Relaxed structures from a DFT study of a free-standing (101) film of 5 cation layers cut from tetragonal (P42/nmc) HfO2; indexed on a 3.6 × 3.6 × 5.2 Å cell, 1×2 cell, bare

They can include metastable forms, forms that only their symmetry keeps from distorting, and reference structures, such as a clean host or a free molecule. Many lattices were held, and may come from another functional. Learned potentials proposed many of the starting structures, and made any amorphous part.

A film (40 Hf and 80 O atoms), relaxed in r2SCAN+rVV10:
120
Lattice="7.1306 0 0 7.1306 12.539 0 0 0 27.7" pbc="T T F"
O 3.141 0.053 7.001
O 7.498 6.363 7.019
O 7.019 0.252 7.195
O 10.816 6.519 7.163
O 9.069 3.653 7.349
O 5.446 3.612 7.385
O 8.738 9.893 7.364
O 12.367 9.882 7.376
Hf 1.896 1.302 8.047
Hf 3.676 4.622 7.955
Hf 7.294 4.603 7.989
Hf 8.766 7.616 8.047
Hf 6.998 10.873 7.963
Hf 10.525 10.864 8.001
Hf 5.56 1.495 8.134
Hf 5.128 7.75 8.118
O 3.643 2.108 8.659
O 7.286 2.343 8.683
O 7.025 8.398 8.674
O 10.539 8.603 8.678
O 5.51 5.831 8.832
O 12.28 12.102 8.823
O 9.036 5.766 8.938
O 8.79 12.011 8.961
O 3.764 4.337 9.972
O 6.894 10.602 9.968
O 7.205 4.435 10.073
O 10.619 10.692 10.097
O 5.479 1.646 10.288
O 5.208 7.906 10.297
O 1.846 1.597 10.364
O 8.828 7.88 10.353
Hf 3.648 2.493 10.88
Hf 7.236 2.561 10.916
Hf 5.32 5.61 10.885
Hf 7.025 8.768 10.905
Hf 10.581 8.808 10.913
Hf 12.486 11.859 10.882
Hf 8.846 5.673 10.979
Hf 8.976 11.949 11.008
O 7.123 0.152 11.542
O 3.632 0.27 11.529
O 10.677 6.435 11.532
O 7.065 6.53 11.533
O 5.447 3.745 11.79
O 9.019 3.765 11.76
O 8.762 10.036 11.763
O 12.394 10.001 11.809
O 7.266 2.319 12.974
O 3.649 2.356 12.962
O 7.037 8.604 13.003
O 10.537 8.585 12.953
O 8.958 12.181 13.246
O 5.32 5.866 13.283
O 8.879 5.871 13.253
O 12.467 12.106 13.291
Hf 7.119 0.434 13.822
Hf 5.365 3.598 13.843
Hf 10.673 6.734 13.847
Hf 8.868 9.814 13.843
Hf 3.597 0.509 13.858
Hf 8.924 3.589 13.854
Hf 7.103 6.724 13.857
Hf 12.476 9.889 13.878
O 3.589 4.451 14.448
O 7.146 4.457 14.418
O 7.128 10.756 14.407
O 10.637 10.683 14.453
O 1.929 1.739 14.747
O 5.427 1.718 14.698
O 5.198 8.004 14.727
O 8.817 7.966 14.738
O 3.702 0.287 15.939
O 7.203 0.322 15.89
O 7.018 6.577 15.91
O 10.577 6.556 15.942
O 5.402 3.791 16.168
O 8.919 3.888 16.17
O 8.832 10.053 16.17
O 12.472 10.174 16.157
Hf 3.621 4.648 16.721
Hf 10.618 10.911 16.692
Hf 1.885 1.514 16.787
Hf 5.44 1.555 16.796
Hf 7.145 4.712 16.816
Hf 5.228 7.76 16.784
Hf 8.816 7.83 16.82
Hf 7.11 11.003 16.819
O 3.638 2.443 17.348
O 10.619 8.726 17.334
O 7.258 2.416 17.404
O 6.985 8.677 17.41
O 5.26 5.886 17.628
O 8.975 12.169 17.604
O 8.699 5.988 17.729
O 12.703 12.262 17.734
O 10.807 10.851 18.739
O 3.428 4.558 18.761
O 6.955 4.49 18.87
O 7.315 10.759 18.877
O 1.928 1.718 19.022
O 5.44 1.927 19.027
O 5.179 7.979 19.016
O 8.822 8.217 19.039
Hf 7.339 2.571 19.581
Hf 6.904 8.827 19.566
Hf 3.699 2.709 19.654
Hf 5.17 5.72 19.712
Hf 8.788 5.7 19.746
Hf 10.569 9.02 19.654
Hf 9.072 11.998 19.699
Hf 12.598 11.987 19.738
O 3.728 0.429 20.338
O 7.229 0.44 20.325
O 7.018 6.711 20.316
O 10.525 6.671 20.351
O 8.781 3.802 20.537
O 12.576 10.069 20.505
O 4.963 3.963 20.683
O 9.325 10.269 20.699

A film (40 Hf and 80 O atoms), relaxed in r2SCAN+rVV10:
120
Lattice="7.1306 0 0 7.1306 12.539 0 0 0 27.7" pbc="T T F"
O 3.227 0.09 7.021
O 3.899 6.361 7.02
O 7.007 0.238 7.161
O 7.248 6.509 7.161
O 9.013 3.671 7.321
O 12.374 9.938 7.321
O 5.479 3.604 7.374
O 8.777 9.874 7.374
Hf 1.899 1.314 8.037
Hf 3.672 4.588 7.955
Hf 7.27 4.605 7.976
Hf 5.226 7.585 8.036
Hf 6.986 10.874 7.977
Hf 10.585 10.856 7.956
Hf 5.547 1.474 8.1
Hf 8.709 7.744 8.1
O 3.641 2.192 8.608
O 10.615 8.463 8.608
O 7.267 2.294 8.684
O 6.99 8.563 8.685
O 9.074 5.821 8.839
O 12.311 12.089 8.839
O 5.453 5.758 8.916
O 8.802 12.027 8.917
O 3.653 4.366 10.03
O 7.282 4.407 10.016
O 10.604 10.635 10.031
O 6.974 10.676 10.016
O 1.86 1.599 10.319
O 5.441 1.647 10.276
O 5.266 7.869 10.319
O 8.816 7.917 10.276
Hf 3.63 2.494 10.862
Hf 7.231 2.535 10.905
Hf 8.9 5.615 10.895
Hf 7.026 8.804 10.906
Hf 10.626 8.763 10.863
Hf 12.486 11.883 10.895
Hf 5.321 5.639 10.953
Hf 8.935 11.908 10.954
O 3.595 0.218 11.507
O 7.126 0.216 11.517
O 7.13 6.487 11.517
O 10.662 6.487 11.507
O 5.483 3.75 11.763
O 8.982 3.738 11.771
O 8.772 10.019 11.764
O 12.404 10.007 11.772
O 3.678 2.336 12.926
O 10.578 8.604 12.926
O 7.241 2.319 12.988
O 7.016 8.589 12.989
O 8.916 5.839 13.248
O 5.321 5.894 13.236
O 12.47 12.109 13.249
O 8.936 12.163 13.237
Hf 7.115 0.429 13.814
Hf 3.582 0.489 13.834
Hf 5.385 3.558 13.823
Hf 7.141 6.698 13.814
Hf 10.675 6.758 13.835
Hf 8.87 9.827 13.824
Hf 8.925 3.601 13.852
Hf 12.461 9.87 13.852
O 3.619 4.426 14.432
O 7.14 4.472 14.389
O 7.115 10.741 14.39
O 10.637 10.695 14.433
O 1.948 1.737 14.726
O 5.414 1.695 14.694
O 5.178 8.006 14.726
O 8.842 7.963 14.695
O 3.694 0.274 15.927
O 7.215 0.314 15.876
O 10.563 6.544 15.928
O 7.041 6.583 15.876
O 5.425 3.771 16.149
O 8.919 3.904 16.14
O 8.83 10.04 16.15
O 12.467 10.173 16.141
Hf 3.641 4.631 16.681
Hf 10.615 10.9 16.681
Hf 1.896 1.49 16.766
Hf 5.443 1.552 16.79
Hf 7.15 4.721 16.804
Hf 5.229 7.759 16.766
Hf 8.812 7.821 16.79
Hf 7.106 10.991 16.804
O 3.637 2.446 17.316
O 10.618 8.715 17.317
O 7.273 2.406 17.389
O 6.982 8.675 17.39
O 5.279 5.879 17.591
O 8.976 12.149 17.59
O 8.677 5.991 17.724
O 12.71 12.261 17.724
O 3.441 4.568 18.726
O 10.815 10.838 18.725
O 6.946 4.48 18.862
O 7.311 10.75 18.862
O 1.943 1.696 18.999
O 5.437 1.945 19.011
O 5.181 7.965 19
O 8.818 8.213 19.013
Hf 7.35 2.55 19.55
Hf 6.905 8.82 19.549
Hf 3.69 2.729 19.638
Hf 10.565 8.999 19.637
Hf 5.172 5.717 19.685
Hf 8.786 5.7 19.728
Hf 9.083 11.987 19.685
Hf 12.599 11.97 19.728
O 3.736 0.409 20.327
O 7.232 0.436 20.302
O 7.022 6.705 20.303
O 10.52 6.678 20.327
O 8.805 3.785 20.496
O 12.581 10.055 20.496
O 4.932 3.982 20.68
O 9.325 10.253 20.68

A film (40 Hf and 80 O atoms), relaxed in r2SCAN+rVV10:
120
Lattice="7.1306 0 0 7.1306 12.539 0 0 0 28.1" pbc="T T F"
O 7.484 6.359 6.991
O 10.206 12.303 7.054
O 7.167 0.29 7.266
O 9.105 3.993 7.345
O 5.653 3.66 7.397
O 10.691 6.618 7.364
O 8.613 9.76 7.469
O 12.339 9.793 7.647
Hf 8.72 7.549 7.947
Hf 3.816 4.481 7.96
Hf 1.964 1.129 8.081
O 3.718 2.173 8.054
Hf 7.38 4.665 8.115
Hf 10.406 10.7 8.145
Hf 6.966 10.946 8.123
Hf 5.675 1.593 8.192
Hf 5.003 7.755 8.372
O 7.497 2.398 8.714
O 5.455 5.796 8.872
O 12.481 12.196 8.945
O 7.024 8.102 8.998
O 10.354 8.615 8.99
O 8.785 11.874 9.088
O 8.825 5.937 9.206
O 3.779 4.2 9.945
O 6.864 10.433 10.083
O 5.475 1.992 10.218
O 10.755 10.816 10.229
O 2.158 1.595 10.267
O 7.08 4.43 10.296
O 5.018 7.762 10.506
Hf 7.429 2.439 10.897
Hf 5.211 5.519 10.903
O 8.799 7.833 11.047
Hf 12.639 11.783 11.004
Hf 6.892 8.629 11.053
Hf 10.508 8.945 11.143
O 7.25 0.288 11.157
Hf 3.755 2.571 11.229
Hf 8.655 5.721 11.207
Hf 9.177 12.079 11.164
O 3.893 0.406 11.684
O 9.029 3.696 11.797
O 3.482 6.026 11.91
O 6.789 6.518 11.855
O 12.412 9.921 11.972
O 8.996 10.228 11.988
O 5.226 3.828 12.124
O 7.312 2.222 12.953
O 10.559 8.409 13.141
O 1.892 0.04 13.227
O 7.197 8.754 13.18
O 3.486 2.386 13.305
O 12.809 12.142 13.291
O 8.595 5.704 13.468
Hf 3.831 0.382 13.937
Hf 8.749 3.498 13.889
O 5.25 5.793 13.959
Hf 10.449 6.567 14.013
Hf 9.077 9.713 14.021
Hf 6.973 6.893 14.079
Hf 12.731 10.039 14.087
O 10.799 10.813 14.143
Hf 7.301 0.569 14.212
Hf 5.088 3.685 14.164
O 7.454 10.902 14.632
O 5.433 1.681 14.795
O 3.24 4.464 14.81
O 7.028 4.027 14.873
O 8.852 7.852 14.921
O 5.491 8.197 14.96
O 1.607 1.844 15.148
O 3.693 0.239 15.977
O 7.055 6.378 16.113
O 10.768 6.685 16.129
O 9.261 10.088 16.246
O 12.568 10.58 16.19
O 7.021 0.371 16.304
O 5.026 3.661 16.417
Hf 5.165 1.496 16.872
O 8.799 3.779 16.944
Hf 6.872 4.527 16.936
Hf 7.394 10.885 16.894
Hf 5.541 7.661 16.958
Hf 9.157 7.977 17.047
Hf 3.411 4.823 17.097
O 7.25 8.774 17.054
Hf 1.49 1.628 17.204
Hf 10.839 11.086 17.198
O 11.031 8.843 17.594
O 6.762 2.472 17.833
O 8.97 12.176 17.805
O 3.445 2.076 17.883
O 5.294 5.79 17.872
O 9.186 6.173 18.018
O 12.27 12.406 18.156
O 7.223 10.67 18.895
O 7.264 4.732 19.012
O 5.695 7.991 19.111
O 9.025 8.505 19.102
O 3.57 4.41 19.156
O 10.595 10.81 19.229
O 1.423 1.67 19.387
Hf 11.046 8.851 19.729
Hf 3.245 2.474 19.909
O 5.202 1.894 20.046
Hf 6.956 2.938 20.019
Hf 9.083 5.66 19.978
Hf 5.643 5.906 19.955
Hf 8.67 11.941 19.986
Hf 12.235 12.125 20.141
Hf 7.329 9.057 20.153
O 10.841 6.813 20.453
O 7.436 6.847 20.631
O 3.268 0.407 20.703
O 12.489 9.987 20.737
O 6.946 0.075 20.757
O 8.883 3.777 20.835
O 5.844 4.302 21.046
O 8.567 10.247 21.109
